Relaxed structures from a DFT study of these cases:
- Al on Si's site in RuSi (Pm-3m)
- Al on Ru's site in RuSi (Pm-3m)

They can include metastable forms and reference structures, such as a clean host or a free molecule. Learned potentials proposed many of the starting structures, and made any amorphous part.

A periodic cell (AlRu108Si107), relaxed in r2SCAN:
216
Lattice="8.7415 8.7415 8.7415 -8.7415 8.7415 -8.7415 -8.7415 -8.7415 8.7415" pbc="T T T"
Si -7.285 7.313 -7.285
Ru -5.806 8.72 -5.806
Si -10.197 4.371 -4.372
Si -7.285 4.37 -4.372
Si -4.372 4.371 -4.372
Si -7.285 7.283 -4.369
Si -4.369 7.283 -4.369
Si -4.369 10.198 -4.369
Ru -11.654 2.914 -2.915
Ru -8.741 2.913 -2.914
Ru -5.828 2.913 -2.914
Ru -2.915 2.914 -2.915
Ru -8.741 5.826 -2.912
Ru -5.828 5.826 -2.912
Ru -2.914 5.828 -2.914
Ru -5.828 8.742 -2.908
Ru -2.912 8.742 -2.912
Ru -2.912 11.655 -2.912
Si -10.198 1.457 -1.456
Si -7.285 1.457 -1.457
Si -4.371 1.457 -1.456
Si -10.199 4.369 -1.455
Si -7.285 4.37 -1.456
Si -4.37 4.369 -1.455
Si -1.458 4.372 -1.458
Si -7.285 7.286 -1.457
Si -4.372 7.286 -1.458
Si -1.455 7.284 -1.455
Si -4.372 10.198 -1.457
Si -1.456 10.198 -1.456
Si -1.455 13.113 -1.455
Ru -11.65 0.001 0.001
Ru -8.739 0 0
Ru -5.83 0 0
Ru -2.919 0.001 0.001
Ru -11.65 2.913 0.001
Ru -8.739 2.914 0
Ru -5.83 2.914 0
Ru -2.919 2.913 0.001
Ru -0.021 2.935 -0.021
Ru -8.741 5.828 0
Ru -5.828 5.828 0
Ru -2.915 5.829 0
Ru 0.001 5.833 0.001
Ru -5.828 8.742 0.002
Ru -2.914 8.742 0
Ru 0 8.744 0
Ru -2.914 11.655 0
Ru 0 11.653 0
Ru 0.001 14.564 0.001
Si -10.198 -1.456 1.457
Si -7.285 -1.457 1.457
Si -4.371 -1.456 1.457
Si -13.141 1.457 1.457
Si -10.2 1.457 1.457
Si -7.285 1.457 1.457
Si -4.369 1.457 1.457
Si -1.428 1.457 1.457
Al 1.457 1.457 1.457
Si 1.457 4.342 1.457
Si -10.198 4.37 1.457
Si -7.285 4.371 1.457
Si -4.371 4.37 1.457
Si -1.459 4.373 1.457
Si -7.285 7.284 1.457
Si -4.371 7.285 1.457
Si -1.456 7.285 1.457
Si 1.457 7.283 1.457
Si -4.371 10.198 1.457
Si -1.457 10.198 1.457
Si 1.457 10.198 1.457
Si -1.456 13.112 1.457
Si 1.457 13.114 1.457
Ru -11.654 -2.915 2.914
Ru -8.741 -2.914 2.913
Ru -5.828 -2.914 2.913
Ru -2.915 -2.915 2.914
Ru -11.65 0.001 2.913
Ru -8.739 0 2.914
Ru -5.83 0 2.914
Ru -2.919 0.001 2.913
Ru -0.021 -0.021 2.935
Ru -11.65 2.913 2.913
Ru -8.739 2.914 2.914
Ru -5.83 2.914 2.914
Ru -2.919 2.913 2.913
Ru -0.021 2.935 2.935
Ru 2.935 2.935 2.935
Ru -8.741 5.828 2.913
Ru -5.828 5.828 2.913
Ru -2.915 5.829 2.914
Ru 0.001 5.833 2.913
Ru 2.913 5.833 2.913
Ru -5.828 8.742 2.912
Ru -2.914 8.742 2.913
Ru 0 8.744 2.914
Ru 2.914 8.744 2.914
Ru -2.914 11.655 2.913
Ru 0 11.653 2.914
Ru 2.914 11.653 2.914
Ru 0.001 14.564 2.913
Ru 2.913 14.564 2.913
Si 1.457 1.457 4.342
Si -10.197 -4.372 4.371
Si -7.285 -4.372 4.37
Si -4.372 -4.372 4.371
Si -10.199 -1.455 4.369
Si -7.285 -1.456 4.37
Si -4.37 -1.455 4.369
Si -1.458 -1.458 4.372
Si -10.198 1.457 4.37
Si -7.285 1.457 4.371
Si -4.371 1.457 4.37
Si -1.459 1.457 4.373
Si -10.199 4.369 4.369
Si -7.285 4.37 4.37
Si -4.37 4.369 4.369
Si -1.458 4.372 4.372
Si 1.457 4.373 4.373
Si 4.372 4.372 4.372
Si -7.285 7.286 4.37
Si -4.372 7.286 4.371
Si -1.455 7.284 4.369
Si 1.457 7.285 4.37
Si 4.369 7.284 4.369
Si -4.372 10.198 4.37
Si -1.456 10.198 4.37
Si 1.457 10.198 4.371
Si 4.37 10.198 4.37
Ru -8.741 -2.912 5.826
Ru -5.828 -2.912 5.826
Ru -2.914 -2.914 5.828
Ru -8.741 0 5.828
Ru -5.828 0 5.828
Ru -2.915 0 5.829
Ru 0.001 0.001 5.833
Ru -8.741 2.913 5.828
Ru -5.828 2.913 5.828
Ru -2.915 2.914 5.829
Ru 0.001 2.913 5.833
Ru 2.913 2.913 5.833
Ru -8.741 5.826 5.826
Ru -5.828 5.826 5.826
Ru -2.914 5.828 5.828
Ru 0 5.829 5.829
Ru 2.914 5.829 5.829
Ru 5.828 5.828 5.828
Ru -5.828 8.742 5.822
Ru -2.912 8.742 5.826
Ru 0 8.742 5.828
Ru 2.913 8.742 5.828
Ru 5.826 8.742 5.826
Si -7.285 -7.285 7.313
Si -7.285 -4.369 7.283
Si -4.369 -4.369 7.283
Si -7.285 -1.457 7.286
Si -4.372 -1.458 7.286
Si -1.455 -1.455 7.284
Si -7.285 1.457 7.284
Si -4.371 1.457 7.285
Si -1.456 1.457 7.285
Si 1.457 1.457 7.283
Si -7.285 4.37 7.286
Si -4.372 4.371 7.286
Si -1.455 4.369 7.284
Si 1.457 4.37 7.285
Si 4.369 4.369 7.284
Si -7.285 7.283 7.283
Si -4.369 7.283 7.283
Si -1.458 7.286 7.286
Si 1.457 7.285 7.285
Si 4.371 7.286 7.286
Si 7.283 7.283 7.283
Si -4.369 10.198 7.283
Si 7.283 10.198 7.283
Ru -5.806 -5.806 8.72
Ru -5.828 -2.908 8.742
Ru -2.912 -2.912 8.742
Ru -5.828 0.002 8.742
Ru -2.914 0 8.742
Ru 0 0 8.744
Ru -5.828 2.912 8.742
Ru -2.914 2.913 8.742
Ru 0 2.914 8.744
Ru 2.914 2.914 8.744
Ru -5.828 5.822 8.742
Ru -2.912 5.826 8.742
Ru 0 5.828 8.742
Ru 2.913 5.828 8.742
Ru 5.826 5.826 8.742
Ru -5.806 8.72 8.72
Ru 8.72 8.72 8.72
Si -4.369 -4.369 10.198
Si -4.372 -1.457 10.198
Si -1.456 -1.456 10.198
Si -4.371 1.457 10.198
Si -1.457 1.457 10.198
Si 1.457 1.457 10.198
Si -4.372 4.37 10.198
Si -1.456 4.37 10.198
Si 1.457 4.371 10.198
Si 4.37 4.37 10.198
Si -4.369 7.283 10.198
Si 7.283 7.283 10.198
Ru -2.912 -2.912 11.655
Ru -2.914 0 11.655
Ru 0 0 11.653
Ru -2.914 2.913 11.655
Ru 0 2.914 11.653
Ru 2.914 2.914 11.653
Si -1.455 -1.455 13.113
Si -1.456 1.457 13.112
Si 1.457 1.457 13.114
Ru 0.001 0.001 14.564
Ru 0.001 2.913 14.564
Ru 2.913 2.913 14.564

A periodic cell (AlRu107Si108), relaxed in r2SCAN:
216
Lattice="8.7415 8.7415 8.7415 -8.7415 8.7415 -8.7415 -8.7415 -8.7415 8.7415" pbc="T T T"
Si -7.248 7.248 -7.248
Ru -8.741 5.825 -5.825
Ru -5.823 5.823 -5.823
Ru -5.825 8.741 -5.825
Si -10.199 4.367 -4.367
Si -7.284 4.367 -4.367
Si -4.371 4.371 -4.371
Si -7.286 7.286 -4.367
Si -4.367 7.284 -4.367
Si -4.367 10.199 -4.367
Ru -11.655 2.914 -2.914
Ru -8.741 2.913 -2.913
Ru -5.828 2.914 -2.914
Ru -2.918 2.918 -2.918
Ru -8.741 5.827 -2.915
Ru -5.828 5.828 -2.913
Ru -2.914 5.828 -2.914
Ru -5.827 8.741 -2.915
Ru -2.913 8.741 -2.913
Ru -2.914 11.655 -2.914
Si -13.108 1.455 -1.455
Si -10.198 1.457 -1.457
Si -7.285 1.457 -1.457
Si -4.375 1.455 -1.455
Si -1.493 1.493 -1.493
Si -10.198 4.371 -1.457
Si -7.285 4.371 -1.457
Si -4.375 4.375 -1.457
Si -1.455 4.375 -1.455
Si -7.284 7.284 -1.456
Si -4.371 7.285 -1.457
Si -1.457 7.285 -1.457
Si -4.371 10.198 -1.457
Si -1.457 10.198 -1.457
Si -1.455 13.108 -1.455
Ru -14.613 0 0
Ru -11.664 0 0
Ru -8.741 0 0
Ru -5.819 0 0
Ru -2.87 0 0
Al 0 0 0
Ru -11.656 2.914 0
Ru -8.741 2.913 0
Ru -5.827 2.914 0
Ru -2.916 2.916 0
Ru 0 2.87 0
Ru -8.741 5.828 0
Ru -5.828 5.828 0
Ru -2.914 5.827 0
Ru 0 5.819 0
Ru -5.828 8.741 0
Ru -2.913 8.741 0
Ru 0 8.741 0
Ru -2.914 11.656 0
Ru 0 11.664 0
Ru 0 14.613 0
Si -13.108 -1.455 1.455
Si -10.198 -1.457 1.457
Si -7.285 -1.457 1.457
Si -4.375 -1.455 1.455
Si -1.493 -1.493 1.493
Si -13.108 1.455 1.455
Si -10.198 1.457 1.457
Si -7.285 1.457 1.457
Si -4.375 1.455 1.455
Si -1.493 1.493 1.493
Si 1.493 1.493 1.493
Si -10.198 4.371 1.457
Si -7.285 4.371 1.457
Si -4.375 4.375 1.457
Si -1.455 4.375 1.455
Si 1.455 4.375 1.455
Si -7.284 7.284 1.456
Si -4.371 7.285 1.457
Si -1.457 7.285 1.457
Si 1.457 7.285 1.457
Si -4.371 10.198 1.457
Si -1.457 10.198 1.457
Si 1.457 10.198 1.457
Si -1.455 13.108 1.455
Si 1.455 13.108 1.455
Ru -11.655 -2.914 2.914
Ru -8.741 -2.913 2.913
Ru -5.828 -2.914 2.914
Ru -2.918 -2.918 2.918
Ru -11.656 0 2.914
Ru -8.741 0 2.913
Ru -5.827 0 2.914
Ru -2.916 0 2.916
Ru 0 0 2.87
Ru -11.655 2.914 2.914
Ru -8.741 2.913 2.913
Ru -5.828 2.914 2.914
Ru -2.918 2.918 2.918
Ru 0 2.916 2.916
Ru 2.918 2.918 2.918
Ru -8.741 5.827 2.915
Ru -5.828 5.828 2.913
Ru -2.914 5.828 2.914
Ru 0 5.827 2.914
Ru 2.914 5.828 2.914
Ru -5.827 8.741 2.915
Ru -2.913 8.741 2.913
Ru 0 8.741 2.913
Ru 2.913 8.741 2.913
Ru -2.914 11.655 2.914
Ru 0 11.656 2.914
Ru 2.914 11.655 2.914
Si -10.199 -4.367 4.367
Si -7.284 -4.367 4.367
Si -4.371 -4.371 4.371
Si -10.198 -1.457 4.371
Si -7.285 -1.457 4.371
Si -4.375 -1.457 4.375
Si -1.455 -1.455 4.375
Si -10.198 1.457 4.371
Si -7.285 1.457 4.371
Si -4.375 1.457 4.375
Si -1.455 1.455 4.375
Si 1.455 1.455 4.375
Si -10.199 4.367 4.367
Si -7.284 4.367 4.367
Si -4.371 4.371 4.371
Si -1.457 4.375 4.375
Si 1.457 4.375 4.375
Si 4.371 4.371 4.371
Si -7.286 7.286 4.367
Si -4.367 7.284 4.367
Si -1.457 7.285 4.371
Si 1.457 7.285 4.371
Si 4.367 7.284 4.367
Si -4.367 10.199 4.367
Si -1.457 10.198 4.371
Si 1.457 10.198 4.371
Si 4.367 10.199 4.367
Ru -8.741 -5.825 5.825
Ru -5.823 -5.823 5.823
Ru -8.741 -2.915 5.827
Ru -5.828 -2.913 5.828
Ru -2.914 -2.914 5.828
Ru -8.741 0 5.828
Ru -5.828 0 5.828
Ru -2.914 0 5.827
Ru 0 0 5.819
Ru -8.741 2.915 5.827
Ru -5.828 2.913 5.828
Ru -2.914 2.914 5.828
Ru 0 2.914 5.827
Ru 2.914 2.914 5.828
Ru -8.741 5.825 5.825
Ru -5.823 5.823 5.823
Ru -2.913 5.828 5.828
Ru 0 5.828 5.828
Ru 2.913 5.828 5.828
Ru 5.823 5.823 5.823
Ru -5.825 8.741 5.825
Ru -2.915 8.741 5.827
Ru 0 8.741 5.828
Ru 2.915 8.741 5.827
Ru 5.825 8.741 5.825
Si -7.248 -7.248 7.248
Si -7.248 7.248 7.248
Si 7.248 7.248 7.248
Si -7.286 -4.367 7.286
Si -4.367 -4.367 7.284
Si -7.284 -1.456 7.284
Si -4.371 -1.457 7.285
Si -1.457 -1.457 7.285
Si -7.284 1.456 7.284
Si -4.371 1.457 7.285
Si -1.457 1.457 7.285
Si 1.457 1.457 7.285
Si -7.286 4.367 7.286
Si -4.367 4.367 7.284
Si -1.457 4.371 7.285
Si 1.457 4.371 7.285
Si 4.367 4.367 7.284
Si -4.367 7.286 7.286
Si -1.456 7.284 7.284
Si 1.456 7.284 7.284
Si 4.367 7.286 7.286
Ru -5.825 -5.825 8.741
Ru -5.827 -2.915 8.741
Ru -2.913 -2.913 8.741
Ru -5.828 0 8.741
Ru -2.913 0 8.741
Ru 0 0 8.741
Ru -5.827 2.915 8.741
Ru -2.913 2.913 8.741
Ru 0 2.913 8.741
Ru 2.913 2.913 8.741
Ru -5.825 5.825 8.741
Ru -2.915 5.827 8.741
Ru 0 5.828 8.741
Ru 2.915 5.827 8.741
Ru 5.825 5.825 8.741
Si -4.367 -4.367 10.199
Si -4.371 -1.457 10.198
Si -1.457 -1.457 10.198
Si -4.371 1.457 10.198
Si -1.457 1.457 10.198
Si 1.457 1.457 10.198
Si -4.367 4.367 10.199
Si -1.457 4.371 10.198
Si 1.457 4.371 10.198
Si 4.367 4.367 10.199
Ru -2.914 -2.914 11.655
Ru -2.914 0 11.656
Ru 0 0 11.664
Ru -2.914 2.914 11.655
Ru 0 2.914 11.656
Ru 2.914 2.914 11.655
Si -1.455 -1.455 13.108
Si -1.455 1.455 13.108
Si 1.455 1.455 13.108
Ru 0 0 14.613
